Relaxed point defects in TiHfSi4O12 (C2)

Each is one defect in a periodic cell, named by the atoms that it adds and removes. Nearby atoms may have rearranged, and its site needn't be the most stable one. Unless it was free, the lattice is the bulk crystal's, which may come from another functional.

Hf in place of one O atom (Hf5O47Si16Ti4, charge +4), loosely relaxed in r2SCAN:
72
Lattice="-9.747 0 -0.0331 -1.8178 8.9295 5.0278 1.8178 8.9295 -5.0278" pbc="T T T"
O 0.461 8.321 -4.557
O -2.029 8.98 -4.017
O -4.884 9.087 -3.694
O -7.451 9.537 -3.217
O -7.301 6.771 -2.67
O -2.557 11.203 -2.698
Si -6.923 5.225 -2.56
Si -5.925 9.689 -2.592
Si -1.072 5.184 -2.472
O -0.591 6.709 -2.468
Hf 0.904 7.977 -2.548
Si -2.033 9.682 -2.545
Hf -4.048 12.41 -2.506
O -5.544 11.228 -2.31
O -5.369 5.07 -1.912
O -0.489 9.563 -1.927
O -7.886 4.517 -1.481
O -2.989 8.882 -1.508
O -7.811 13.479 -1.501
O -5.856 8.878 -1.178
O -1.125 4.555 -0.991
O -1.141 13.419 -0.999
O -8.36 8.343 -0.572
O -3.57 3.828 -0.522
O -3.616 12.843 -0.517
O -3.597 15.662 -0.419
O -3.485 6.593 -0.275
O -8.4 2.324 -0.153
O -8.416 11.174 -0.242
Ti -4.797 5.356 -0.145
Si -2.906 8.124 -0.097
Si -6.819 8.186 -0.112
Ti -0.055 9.987 -0.062
Si -7.863 12.704 -0.104
Ti -9.714 1.094 -0.04
Si -7.845 3.864 -0.014
Si -6.795 17.108 0.011
Si -2.894 17.113 0.003
O -1.427 2.193 0.149
Si -1.999 3.714 0.07
O -1.489 11.087 0.146
Si -2.062 12.622 0.066
Ti -5.032 14.317 0.132
O -6.308 15.584 0.337
O -6.184 6.729 0.402
O -6.268 3.979 0.543
O -1.383 8.291 0.508
O -6.285 12.805 0.491
O -8.741 13.421 1.043
O -8.738 4.668 1.061
O -3.889 8.75 1.074
O -2.104 4.377 1.526
O -6.727 8.781 1.467
O -1.991 13.238 1.544
O -9.259 9.455 1.816
O -4.449 14.005 1.909
O -4.546 5.413 2.05
O -4.343 11.095 2.31
Si -8.935 5.546 2.425
Si -3.751 9.624 2.438
Hf -5.878 7.054 2.526
Hf -0.901 7.954 2.492
Si -7.786 9.611 2.472
Hf -5.815 12.356 2.49
Si -2.924 5.226 2.613
O -2.365 6.713 2.733
O -7.284 11.088 2.724
O -7.161 5.52 3.038
O -2.259 9.521 3.094
O -4.774 8.704 3.425
O -7.588 8.58 3.758
O -10.103 8.389 4.403

Hf in place of one O atom (Hf5O47Si16Ti4, charge +6), loosely relaxed in r2SCAN:
72
Lattice="-9.747 0 -0.0331 -1.8178 8.9295 5.0278 1.8178 8.9295 -5.0278" pbc="T T T"
O 0.507 8.389 -4.49
O -2.026 8.818 -4.005
O -5.053 9.046 -3.525
O -7.618 9.818 -2.968
O -2.483 11.149 -2.807
O -7.307 6.731 -2.681
Si -0.96 5.19 -2.574
Hf -8.809 7.895 -2.557
Si -2.118 9.609 -2.627
Si -6.871 5.197 -2.544
Hf -4.029 12.347 -2.459
Si -5.997 9.664 -2.365
Hf 0.612 11.411 -2.426
O -0.556 6.717 -2.305
O -5.506 11.151 -2.062
O -5.154 14.182 -2.055
O -0.48 9.748 -2.007
O -5.349 5.059 -1.848
O -7.845 4.391 -1.544
O -2.949 8.857 -1.484
O -0.848 12.962 -1.235
O -0.97 4.396 -1.14
O -6.03 8.678 -1.064
O -8.324 11.351 -0.621
O -3.413 12.792 -0.574
O -3.457 3.981 -0.487
O -8.544 8.411 -0.512
O -8.415 2.212 -0.177
O -3.285 15.496 -0.2
Ti -9.654 0.907 -0.122
Si -7.79 3.716 -0.095
O -3.773 6.74 -0.08
Ti -4.83 14.55 -0.132
Si -2.849 17.056 -0.06
Si -1.892 3.726 -0.035
Ti -4.857 5.303 0.041
Si -3.098 8.22 -0.023
Si -1.916 12.567 0.027
O -6.02 15.905 0.023
Si -6.715 17.379 0.019
Si -7.018 8.155 0.104
Ti -0.308 9.627 0.15
O -1.439 11.013 0.252
O -1.353 2.237 0.463
O -6.241 3.836 0.513
Si -7.681 12.284 0.544
O -6.189 12.927 0.451
O -6.818 6.543 0.558
O -1.499 8.223 0.58
O -8.625 4.58 1.021
O -3.883 9.131 1.031
O -8.7 13.429 1.016
O -1.784 13.41 1.385
O -6.848 8.945 1.489
O -1.804 4.298 1.551
Si -7.88 5.851 1.74
O -9.377 9.614 1.845
O -4.323 14.045 1.834
O -4.361 4.992 1.898
O -7.399 11.387 1.995
O -8.994 6.896 2.223
Si -7.822 9.823 2.413
Si -3.86 9.675 2.541
Hf -5.62 12.641 2.451
Si -2.884 5.118 2.559
Hf -10.646 7.851 2.591
O -4.341 11.207 2.588
O -2.341 6.574 2.846
O -2.291 9.529 3.155
O -4.78 8.801 3.522
O -7.796 9.457 3.974
O -10.134 8.404 4.505

Hf in place of one O atom (Hf5O47Si16Ti4, charge +3, atomic moments summing to 0.9 μB), loosely relaxed in r2SCAN:
72
Lattice="-9.747 0 -0.0331 -1.8178 8.9295 5.0278 1.8178 8.9295 -5.0278" pbc="T T T"
O 0.461 8.321 -4.554
O -2.024 8.979 -4.014
O -4.892 9.088 -3.692
O -7.454 9.538 -3.212
O -7.31 6.764 -2.671
O -2.562 11.204 -2.704
Si -6.906 5.216 -2.572
Si -5.928 9.691 -2.589
Si -1.085 5.175 -2.458
Hf 0.9 7.967 -2.545
Si -2.033 9.686 -2.544
Hf -4.052 12.419 -2.508
O -0.589 6.702 -2.446
O -5.543 11.227 -2.306
O -5.37 5.03 -1.963
O -0.49 9.568 -1.928
O -7.883 4.514 -1.491
O -2.985 8.893 -1.5
O -7.803 13.476 -1.512
O -5.865 8.885 -1.172
O -1.086 4.539 -0.975
O -1.131 13.409 -0.999
O -8.366 8.355 -0.57
O -3.544 3.791 -0.541
O -3.608 12.836 -0.522
O -3.576 15.675 -0.436
O -3.446 6.595 -0.262
O -8.434 11.182 -0.254
O -8.406 2.326 -0.157
Ti -4.793 5.355 -0.134
Si -2.901 8.116 -0.095
Si -6.826 8.194 -0.1
Ti -0.056 9.99 -0.059
Si -7.861 12.711 -0.105
Ti -9.713 1.09 -0.042
Si -7.849 3.868 -0.023
Si -6.802 17.099 0.015
Si -2.892 17.119 -0.005
Si -2.001 3.707 0.062
Si -2.062 12.627 0.07
Ti -5.03 14.317 0.127
O -1.418 2.185 0.16
O -1.492 11.089 0.155
O -6.341 15.583 0.33
O -6.212 6.746 0.417
O -6.283 3.963 0.548
O -1.376 8.301 0.513
O -6.308 12.771 0.5
O -8.751 4.672 1.047
O -8.774 13.434 1.014
O -3.879 8.751 1.076
O -2.11 4.367 1.524
O -6.726 8.806 1.471
O -1.988 13.252 1.542
O -9.257 9.461 1.819
O -4.447 13.976 1.955
O -4.545 5.418 2.082
O -4.331 11.102 2.29
Si -8.923 5.549 2.419
Si -3.749 9.638 2.432
Hf -5.872 7.052 2.521
Hf -10.639 7.949 2.457
Si -7.785 9.622 2.483
Hf -5.818 12.376 2.489
Si -2.923 5.219 2.612
O -2.348 6.702 2.738
O -7.294 11.092 2.746
O -7.17 5.529 2.991
O -2.257 9.521 3.094
O -4.773 8.728 3.425
O -7.598 8.588 3.765
O -10.11 8.398 4.403

Hf in place of one O atom (Hf5O47Si16Ti4, charge +5, atomic moments summing to 0.9 μB), loosely relaxed in r2SCAN:
72
Lattice="-9.747 0 -0.0331 -1.8178 8.9295 5.0278 1.8178 8.9295 -5.0278" pbc="T T T"
O 0.494 8.381 -4.488
O -2.051 8.806 -4.02
O -5.069 9.025 -3.522
O -7.621 9.818 -2.948
O -2.479 11.14 -2.818
O -7.315 6.728 -2.686
Si -0.969 5.195 -2.572
Si -2.121 9.593 -2.635
Si -6.872 5.198 -2.541
Hf -8.819 7.897 -2.548
Hf -4.013 12.348 -2.466
Si -6 9.659 -2.362
Hf 0.583 11.405 -2.423
O -0.571 6.72 -2.294
O -0.489 9.727 -2.07
O -5.485 11.142 -2.069
O -5.151 14.175 -2.059
O -5.349 5.063 -1.856
O -7.841 4.392 -1.538
O -2.96 8.85 -1.495
O -0.853 12.979 -1.239
O -0.973 4.39 -1.144
O -6.018 8.683 -1.053
O -8.327 11.346 -0.61
O -3.419 12.812 -0.58
O -3.456 3.983 -0.488
O -8.521 8.386 -0.522
O -8.403 2.209 -0.164
O -3.297 15.499 -0.212
Ti -9.65 0.892 -0.122
Si -7.782 3.705 -0.093
O -3.769 6.749 -0.086
Ti -4.834 14.542 -0.136
Si -2.856 17.059 -0.067
Si -1.894 3.727 -0.029
Ti -4.856 5.329 0.046
Si -3.058 8.226 -0.016
Si -1.922 12.576 0.028
O -6.026 15.892 0.027
Si -6.725 17.37 0.014
Si -7.011 8.158 0.11
Ti -0.244 9.705 0.124
O -1.474 11.044 0.258
O -1.367 2.242 0.471
O -6.233 3.832 0.513
O -6.199 12.919 0.457
O -6.795 6.542 0.564
O -1.503 8.209 0.587
Si -7.688 12.268 0.559
O -8.615 4.582 1.013
O -3.899 9.125 1.016
O -8.706 13.418 1.024
O -1.792 13.444 1.375
O -6.853 8.946 1.498
O -1.804 4.311 1.55
Si -7.876 5.849 1.737
O -4.332 14.042 1.836
O -4.354 5.002 1.904
O -9.382 9.588 1.939
O -7.398 11.378 2.006
O -8.981 6.886 2.222
Si -7.84 9.807 2.438
Hf -10.63 7.893 2.531
Si -3.853 9.669 2.526
Hf -5.625 12.633 2.46
Si -2.874 5.144 2.562
O -4.348 11.2 2.575
O -2.329 6.591 2.852
O -2.3 9.524 3.142
O -4.782 8.806 3.516
O -7.757 9.449 4.005
O -10.128 8.398 4.491

Ti in place of one O atom (Hf4O47Si16Ti5, charge +2, atomic moments summing to 1.8 μB), loosely relaxed in r2SCAN:
72
Lattice="-9.747 0 -0.0331 -1.8178 8.9295 5.0278 1.8178 8.9295 -5.0278" pbc="T T T"
O 0.471 8.333 -4.497
O -2 9.006 -4.042
O -4.931 8.975 -3.637
O -7.447 9.561 -3.059
Ti -8.092 11.549 -3.059
O -7.4 6.647 -2.716
O -2.517 11.189 -2.662
Si -2.009 9.675 -2.579
Si -6.916 5.126 -2.533
Hf 0.886 7.899 -2.468
Si -5.853 9.629 -2.503
Hf -3.982 12.456 -2.469
Si -1.075 5.166 -2.432
O -5.555 11.204 -2.317
O -0.609 6.692 -2.245
O -0.454 9.588 -1.959
O -5.394 5.063 -1.88
O -5.319 14.037 -1.819
O -2.96 8.852 -1.566
O -7.905 4.416 -1.426
O -5.802 8.858 -1.103
O -1.076 4.428 -0.991
O -1.02 13.556 -1.003
O -8.382 11.39 -0.756
O -8.324 8.425 -0.578
O -3.57 3.871 -0.489
O -3.476 12.832 -0.487
O -3.505 6.677 -0.181
Si -7.749 12.844 -0.218
Ti -0.015 0.822 -0.063
Si -2.912 8.203 -0.097
Ti 0.017 10.033 -0.095
O -3.438 15.59 -0.12
Si -2.904 17.123 -0.065
O -8.556 2.29 0.049
Ti -4.903 5.509 0
Si -6.786 8.208 0.005
Si -6.801 17.143 -0.029
Si -2.05 3.679 0.06
Si -7.863 3.769 0.052
O -1.312 11.218 0.14
Si -1.93 12.74 0.068
Ti -4.84 14.44 0.067
O -6.305 6.666 0.198
O -6.258 15.623 0.179
O -1.445 2.189 0.368
O -1.342 8.398 0.429
O -6.243 12.848 0.483
O -6.332 3.92 0.592
O -3.807 9.011 0.982
O -8.707 13.351 1.015
O -8.821 4.378 1.322
O -6.719 8.982 1.409
O -1.893 13.362 1.55
O -1.893 4.297 1.59
O -9.245 9.601 1.746
O -4.412 5.075 1.901
O -4.414 14.006 1.944
Hf -0.9 8.031 2.417
Si -7.734 9.693 2.447
O -4.345 11.177 2.403
Si -2.897 5.232 2.528
O -9.219 6.69 2.473
O -2.362 6.739 2.541
Si -3.835 9.663 2.452
Hf -5.83 12.453 2.5
O -7.328 11.221 2.641
Si -8.729 5.205 2.792
O -2.287 9.561 3.078
O -4.742 8.813 3.488
O -7.731 8.933 3.865
O -10.183 8.389 4.443

Ti in place of one O atom (Hf4O47Si16Ti5, charge +4), loosely relaxed in r2SCAN:
72
Lattice="-9.747 0 -0.0331 -1.8178 8.9295 5.0278 1.8178 8.9295 -5.0278" pbc="T T T"
O 0.509 8.365 -4.508
O -1.992 8.97 -4.064
O -5.056 9.024 -3.599
O -7.571 9.832 -3.065
O -7.32 6.691 -2.773
Si -2.065 9.706 -2.654
O -2.472 11.233 -2.733
Si -6.884 5.144 -2.556
Hf -8.813 7.853 -2.579
Ti 0.769 11.195 -2.645
Si -5.927 9.767 -2.474
Hf -3.968 12.503 -2.469
Si -1.046 5.175 -2.414
O -5.471 11.266 -2.26
O -0.568 6.711 -2.246
O -0.404 9.786 -2.067
O -5.365 5.056 -1.892
O -5.262 14.085 -1.842
O -2.881 8.885 -1.552
O -7.89 4.507 -1.43
O -5.934 8.932 -1.113
O -8.396 11.63 -1.002
O -1.005 13.46 -0.973
O -1.024 4.477 -0.936
O -8.412 8.478 -0.593
O -3.522 3.857 -0.484
O -3.457 12.804 -0.467
O -8.394 2.228 -0.253
Si -7.664 13.037 -0.267
Ti -9.615 0.916 -0.205
O -3.53 6.678 -0.205
Si -2.972 8.187 -0.107
O -3.369 15.567 -0.125
Si -2.853 17.104 -0.079
Si -2.009 3.681 0.043
Si -7.846 3.774 0.018
Ti -4.948 5.504 -0.015
Si -6.857 8.215 0.003
Si -6.797 17.145 0.039
O -6.336 6.68 0.137
Ti -0.183 9.758 0.11
Si -1.935 12.688 0.123
Ti -4.794 14.455 0.069
O -1.3 11.154 0.198
O -6.211 15.648 0.238
O -1.337 2.186 0.393
O -1.368 8.332 0.462
O -6.197 12.863 0.467
O -6.31 3.939 0.572
O -3.797 9.033 0.981
O -8.673 13.382 0.981
O -8.808 4.273 1.294
O -6.779 8.92 1.438
O -1.866 13.335 1.59
O -1.925 4.082 1.701
O -9.273 9.571 1.813
O -4.391 5.083 1.892
O -4.378 14.013 1.959
O -9.156 6.67 2.369
O -4.289 11.196 2.449
O -2.31 6.627 2.541
Hf -10.622 7.903 2.475
Si -7.718 9.686 2.499
Si -3.831 9.671 2.457
Hf -5.805 12.457 2.487
Si -2.92 5.158 2.58
O -7.306 11.213 2.612
Si -8.658 5.172 2.692
O -2.261 9.555 3.087
O -4.726 8.801 3.476
O -7.762 8.963 3.927
O -10.201 8.328 4.487

Ti in place of one O atom (Hf4O47Si16Ti5, charge +6), loosely relaxed in r2SCAN:
72
Lattice="-9.747 0 -0.0331 -1.8178 8.9295 5.0278 1.8178 8.9295 -5.0278" pbc="T T T"
O 0.55 8.35 -4.514
O -1.965 8.895 -4.066
O -5.025 9.077 -3.583
O -7.576 9.792 -2.987
O -2.551 11.17 -2.781
Si -2.1 9.659 -2.678
O -7.303 6.704 -2.648
Hf -8.817 7.848 -2.567
Si -6.881 5.162 -2.514
Ti 0.828 11.184 -2.541
Si -1.037 5.172 -2.409
Si -5.935 9.646 -2.382
Hf -4.048 12.376 -2.397
O -0.564 6.699 -2.235
O -0.423 9.823 -2.076
O -5.515 11.142 -2.047
O -5.14 14.222 -2.033
O -5.366 5.004 -1.818
O -7.86 4.371 -1.513
O -2.88 8.831 -1.545
O -5.984 8.642 -1.103
O -1.05 4.452 -0.936
O -1.022 13.361 -0.92
O -8.34 11.533 -0.821
O -8.513 8.457 -0.569
O -3.531 12.785 -0.464
O -3.494 3.895 -0.419
Ti -9.629 0.874 -0.194
O -8.419 2.208 -0.157
Si -7.798 3.715 -0.056
O -3.756 6.714 -0.122
Si -3.079 8.195 -0.082
Ti -4.833 14.554 -0.088
O -3.269 15.478 -0.118
Si -2.815 17.036 -0.081
O -5.99 15.944 -0.001
Si -6.691 17.408 -0.045
Si -1.95 3.658 0.114
Ti -4.849 5.28 0.089
Si -7.001 8.146 0.06
Ti -0.344 9.701 0.071
Si -2.014 12.642 0.141
O -1.458 11.075 0.185
O -1.319 2.162 0.489
O -6.794 6.539 0.537
O -1.475 8.257 0.507
Si -7.696 12.357 0.467
O -6.207 12.999 0.45
O -6.255 3.835 0.561
O -3.861 9.123 0.966
O -8.74 13.429 1.028
O -8.624 4.597 1.051
O -6.828 8.951 1.438
O -1.916 13.267 1.611
Si -7.852 5.865 1.741
O -1.866 4.037 1.766
O -9.381 9.654 1.759
O -4.344 4.987 1.924
O -7.408 11.385 1.872
O -4.384 14.065 1.952
O -8.925 6.963 2.188
Si -7.828 9.833 2.329
Hf -10.609 7.865 2.496
Si -3.865 9.641 2.488
Hf -5.657 12.615 2.477
O -2.245 6.544 2.614
O -4.394 11.155 2.58
Si -2.88 5.088 2.662
O -2.283 9.531 3.1
O -4.728 8.697 3.463
O -7.796 9.492 3.899
O -10.111 8.407 4.445

Ti in place of one O atom (Hf4O47Si16Ti5, charge -2), loosely relaxed in r2SCAN:
72
Lattice="-9.747 0 -0.0331 -1.8178 8.9295 5.0278 1.8178 8.9295 -5.0278" pbc="T T T"
O 0.444 8.172 -4.549
O -2.052 8.879 -4.061
O -4.997 8.998 -3.564
O -7.312 6.635 -2.85
O -2.466 11.149 -2.773
Si -6.837 5.124 -2.601
Hf 0.927 7.847 -2.568
Si -2.038 9.612 -2.626
Si -6.106 9.78 -2.59
Ti -8.661 10.852 -2.647
Si -1.055 5.148 -2.481
Hf -3.933 12.452 -2.535
O -0.643 6.679 -2.294
O -5.376 11.21 -2.274
O -0.465 9.535 -2.094
O -5.319 5.045 -1.97
O -5.314 14.04 -1.956
O -7.82 4.454 -1.509
O -2.937 8.865 -1.52
O -7.799 13.372 -1.543
O -1.023 4.377 -1.054
O -5.953 8.974 -1.147
O -1.015 13.49 -1.056
O -8.388 8.264 -0.595
O -3.489 3.84 -0.506
O -8.187 11.095 -0.502
O -3.459 12.786 -0.538
O -3.447 15.54 -0.259
O -8.271 2.19 -0.241
O -3.451 6.659 -0.199
Si -7.77 3.683 -0.08
Si -2.898 8.172 -0.058
Ti -0.018 9.855 -0.051
Si -7.715 12.589 -0.119
Si -2.9 17.048 -0.103
Ti -4.88 5.467 -0.03
Si -6.83 8.199 -0.042
Si -1.918 12.669 0.024
Ti -4.869 14.373 -0.017
Si -1.962 3.707 0.084
O -6.261 6.689 0.111
O -1.337 11.174 0.096
Si -6.798 17.13 0.062
O -6.208 15.628 0.246
Ti -9.652 0.888 0.264
O -1.429 2.235 0.497
O -6.225 3.883 0.494
O -1.363 8.308 0.506
O -6.197 12.774 0.479
O -8.693 4.474 1.023
O -3.825 8.97 1.008
O -8.674 13.247 1.015
O -6.789 8.885 1.42
O -1.891 4.488 1.508
O -1.877 13.359 1.486
O -4.394 5.108 1.901
O -9.255 9.562 1.893
O -4.385 13.959 1.914
O -9.174 6.745 2.305
Si -8.648 5.252 2.443
O -4.28 11.161 2.356
Si -2.885 5.286 2.528
Hf -10.653 8.086 2.531
Si -7.738 9.637 2.5
Si -3.759 9.647 2.484
Hf -5.753 12.429 2.505
O -7.227 11.149 2.643
O -2.401 6.789 2.667
O -2.262 9.569 3.096
O -4.762 8.874 3.504
O -7.709 8.925 3.948
O -10.158 8.241 4.543

Ti in place of one O atom (Hf4O47Si16Ti5, charge +3, atomic moments summing to 0.9 μB), loosely relaxed in r2SCAN:
72
Lattice="-9.747 0 -0.0331 -1.8178 8.9295 5.0278 1.8178 8.9295 -5.0278" pbc="T T T"
O 0.498 8.36 -4.531
O -1.957 9.053 -4.057
O -4.999 8.946 -3.629
O -7.498 9.727 -3.106
O -7.379 6.677 -2.738
O -2.435 11.282 -2.714
Ti -8.707 11.43 -2.686
Si -1.962 9.767 -2.622
Si -6.925 5.144 -2.511
Hf 0.911 7.921 -2.532
Si -5.888 9.69 -2.519
Hf -3.962 12.487 -2.479
Si -1.066 5.227 -2.44
O -0.613 6.765 -2.263
O -5.422 11.193 -2.298
O -0.351 9.799 -2.036
O -5.392 5.05 -1.874
O -5.348 14.009 -1.831
O -2.855 8.941 -1.567
O -7.927 4.492 -1.385
O -5.879 8.893 -1.131
O -1.037 4.495 -0.983
O -0.996 13.488 -1.018
O -8.432 11.379 -0.702
O -8.374 8.449 -0.591
O -3.52 3.874 -0.483
O -3.459 12.853 -0.482
O -8.36 2.163 -0.272
Ti -9.636 0.883 -0.181
O -3.52 6.724 -0.231
Si -7.735 12.844 -0.17
Si -2.916 8.234 -0.126
O -3.465 15.624 -0.131
Si -2.877 17.144 -0.081
Si -7.863 3.704 0.034
Si -1.997 3.716 0.043
Ti -4.921 5.54 -0.016
Si -6.829 8.219 -0.015
Ti -0.08 9.915 0.036
Si -6.814 17.093 0
Si -1.928 12.739 0.096
Ti -4.83 14.44 0.058
O -6.321 6.681 0.156
O -1.317 11.204 0.22
O -6.286 15.574 0.204
O -1.3 2.239 0.41
O -1.329 8.385 0.435
O -6.232 12.804 0.502
O -6.347 3.944 0.595
O -3.776 9.054 0.966
O -8.714 13.344 1.044
O -8.883 4.092 1.352
O -6.74 8.948 1.411
O -1.872 13.426 1.547
O -1.916 4.256 1.628
O -9.243 9.563 1.795
O -4.422 5.122 1.887
O -4.405 14.02 1.944
O -9.294 6.517 2.381
Hf -10.626 7.926 2.412
Si -3.82 9.677 2.446
O -4.287 11.204 2.437
Si -2.931 5.232 2.544
Si -7.707 9.661 2.487
Hf -5.811 12.446 2.517
O -2.399 6.735 2.552
Si -8.75 5.048 2.74
O -7.291 11.182 2.681
O -2.262 9.56 3.088
O -4.737 8.824 3.464
O -7.745 8.862 3.879
O -10.204 8.315 4.449

Ti in place of one O atom (Hf4O47Si16Ti5, charge +1, atomic moments summing to 0.9 μB), loosely relaxed in r2SCAN:
72
Lattice="-9.747 0 -0.0331 -1.8178 8.9295 5.0278 1.8178 8.9295 -5.0278" pbc="T T T"
O 0.454 8.31 -4.499
O -2.02 9.007 -4.06
O -4.922 8.911 -3.591
Ti -8.092 11.502 -3.132
O -7.427 9.547 -3.005
O -7.44 6.61 -2.745
O -2.5 11.205 -2.703
Si -6.937 5.099 -2.561
Si -1.962 9.694 -2.599
Hf 0.872 7.912 -2.459
Si -5.835 9.602 -2.469
Hf -3.968 12.461 -2.471
Si -1.093 5.202 -2.441
O -5.509 11.176 -2.321
O -0.649 6.728 -2.236
O -0.393 9.626 -2.081
O -5.415 5.055 -1.896
O -5.319 14.041 -1.839
O -2.915 8.899 -1.557
O -7.908 4.384 -1.428
O -5.788 8.845 -1.06
O -1.084 4.462 -0.997
O -8.331 11.469 -0.953
O -1.038 13.578 -1.006
O -8.32 8.388 -0.565
O -3.579 3.901 -0.5
O -3.475 12.848 -0.494
Si -7.74 12.861 -0.286
O -3.545 6.708 -0.211
Si -2.905 8.222 -0.096
Ti 0 10.005 -0.069
O -3.466 15.605 -0.15
Si -2.912 17.132 -0.076
Ti -0.011 0.781 -0.037
Ti -4.91 5.515 -0.011
Si -6.798 8.194 0.029
Ti -4.837 14.426 0.048
Si -6.797 17.109 -0.001
O -8.543 2.286 0.124
Si -2.065 3.737 0.062
Si -7.858 3.76 0.059
Si -1.925 12.742 0.075
O -6.325 6.646 0.206
O -1.347 11.245 0.165
O -6.265 15.581 0.191
O -1.443 2.263 0.408
O -1.354 8.337 0.446
O -6.246 12.819 0.468
O -6.333 3.927 0.594
O -3.812 9.033 0.973
O -8.696 13.299 0.997
O -8.835 4.337 1.345
O -6.72 8.953 1.44
O -1.901 13.427 1.538
O -1.906 4.359 1.585
O -4.421 5.094 1.891
O -9.235 9.543 1.869
O -4.427 14.019 1.936
O -9.229 6.674 2.436
Hf -0.894 8.045 2.432
Si -3.809 9.683 2.447
O -4.34 11.194 2.402
Si -2.912 5.275 2.539
Si -7.73 9.65 2.502
Hf -5.842 12.45 2.479
O -2.406 6.78 2.566
O -7.299 11.179 2.69
Si -8.746 5.209 2.812
O -2.275 9.574 3.052
O -4.733 8.843 3.485
O -7.677 8.894 3.928
O -10.155 8.342 4.458

Ti in place of one O atom (Hf4O47Si16Ti5, charge +5, atomic moments summing to 0.9 μB), loosely relaxed in r2SCAN:
72
Lattice="-9.747 0 -0.0331 -1.8178 8.9295 5.0278 1.8178 8.9295 -5.0278" pbc="T T T"
O 0.522 8.346 -4.52
O -1.984 8.901 -4.049
O -4.994 9.016 -3.573
O -7.538 9.68 -3.026
O -2.514 11.169 -2.759
O -7.336 6.706 -2.639
Si -2.046 9.652 -2.636
Si -6.894 5.176 -2.508
Si -1.043 5.195 -2.456
Hf 0.911 7.897 -2.521
Ti 0.889 11.315 -2.518
Si -5.941 9.601 -2.407
Hf -4.036 12.344 -2.426
O -0.594 6.72 -2.272
O -5.518 11.115 -2.101
O -0.426 9.726 -2.03
O -5.159 14.189 -2.042
O -5.372 5.033 -1.82
O -7.861 4.363 -1.508
O -2.921 8.845 -1.547
O -5.959 8.639 -1.085
O -1.062 4.46 -0.996
O -1.004 13.371 -0.983
O -8.398 11.345 -0.625
O -8.495 8.418 -0.544
O -3.521 12.793 -0.496
O -3.501 3.915 -0.438
Ti -9.647 0.876 -0.129
O -8.405 2.195 -0.138
Si -7.792 3.701 -0.056
O -3.725 6.727 -0.113
Si -3.044 8.218 -0.077
Ti -4.849 14.523 -0.104
O -3.314 15.494 -0.146
Si -2.843 17.051 -0.072
Ti -0.271 9.776 0.032
O -6.036 15.882 -0.008
Si -6.708 17.362 -0.036
Si -1.945 3.687 0.086
Ti -4.844 5.314 0.076
Si -6.985 8.146 0.067
Si -1.994 12.664 0.094
O -1.445 11.103 0.176
O -1.314 2.202 0.467
O -6.248 3.828 0.55
O -1.442 8.309 0.488
Si -7.725 12.283 0.537
O -6.234 12.933 0.459
O -6.783 6.536 0.555
O -8.626 4.587 1.045
O -3.842 9.115 0.99
O -8.741 13.41 1.051
O -6.814 8.957 1.445
O -1.909 13.312 1.555
O -1.865 4.173 1.681
Si -7.862 5.86 1.74
O -9.363 9.655 1.777
O -4.368 5.013 1.911
O -4.394 14.058 1.911
O -7.407 11.377 1.979
O -8.944 6.947 2.188
Si -7.821 9.806 2.361
Hf -10.613 7.915 2.479
Si -3.852 9.648 2.506
Hf -5.661 12.613 2.485
Si -2.884 5.144 2.61
O -2.288 6.62 2.615
O -4.389 11.163 2.565
O -2.285 9.541 3.128
O -4.748 8.729 3.476
O -7.779 9.432 3.92
O -10.118 8.402 4.444

Si in place of one O atom (Hf4O47Si17Ti4, charge +2), loosely relaxed in r2SCAN:
72
Lattice="-9.747 0 -0.0331 -1.8178 8.9295 5.0278 1.8178 8.9295 -5.0278" pbc="T T T"
O 0.475 8.349 -4.553
O -1.959 9.045 -4.017
O -4.889 9.002 -3.658
O -7.418 9.566 -3.252
O -7.339 6.772 -2.657
Hf -8.798 8.087 -2.592
Si -5.885 9.744 -2.623
O -2.507 11.211 -2.62
Si -1.094 5.217 -2.538
Si -1.988 9.699 -2.543
O -5.509 11.299 -2.528
Si -6.895 5.263 -2.441
Hf -3.955 12.503 -2.444
O -0.48 6.682 -2.32
O -0.449 9.584 -1.909
O -5.395 5.048 -1.807
O -5.381 14.081 -1.843
O -2.93 8.847 -1.543
O -7.909 13.466 -1.377
O -7.981 4.696 -1.227
O -5.811 9.055 -1.169
O -1.072 13.401 -0.991
O -0.944 4.639 -0.915
O -8.271 8.484 -0.62
O -3.452 3.89 -0.53
O -3.541 12.805 -0.444
O -8.308 2.205 -0.274
Si -9.343 5.753 -0.17
O -3.428 6.663 -0.189
O -8.4 11.196 -0.163
Ti -9.708 0.97 -0.116
Si -2.887 8.205 -0.077
Si -6.723 8.332 -0.053
O -3.505 15.61 -0.091
Si -2.908 17.134 -0.062
Ti -4.847 5.557 0.033
Ti -9.73 9.968 -0.04
Si -7.852 12.715 0.048
Ti -4.908 14.433 0.041
Si -6.783 17.134 -0.018
O -1.321 2.193 0.055
Si -7.709 3.642 0.086
Si -1.971 3.67 0.078
O -6.206 6.782 0.141
Si -1.987 12.613 0.088
O -1.413 11.096 0.219
O -6.311 15.591 0.211
O -1.347 8.337 0.507
O -6.201 3.921 0.556
O -6.296 12.844 0.584
O -3.821 8.969 0.994
O -8.761 4.54 1.064
O -8.796 13.358 1.216
O -6.658 9.04 1.388
O -1.892 4.285 1.551
O -1.933 13.272 1.569
O -9.204 9.42 1.827
O -4.377 5.106 1.921
O -4.443 14.019 1.986
Hf -10.605 7.938 2.443
O -4.295 11.165 2.386
Si -7.692 9.64 2.477
Si -3.808 9.636 2.458
Hf -5.82 12.394 2.541
Si -2.846 5.13 2.568
O -2.246 6.613 2.649
Si -8.791 5.471 2.688
O -7.333 11.175 2.748
O -2.247 9.469 3.066
O -4.753 8.816 3.483
O -7.64 8.81 3.861
O -10.14 8.346 4.42
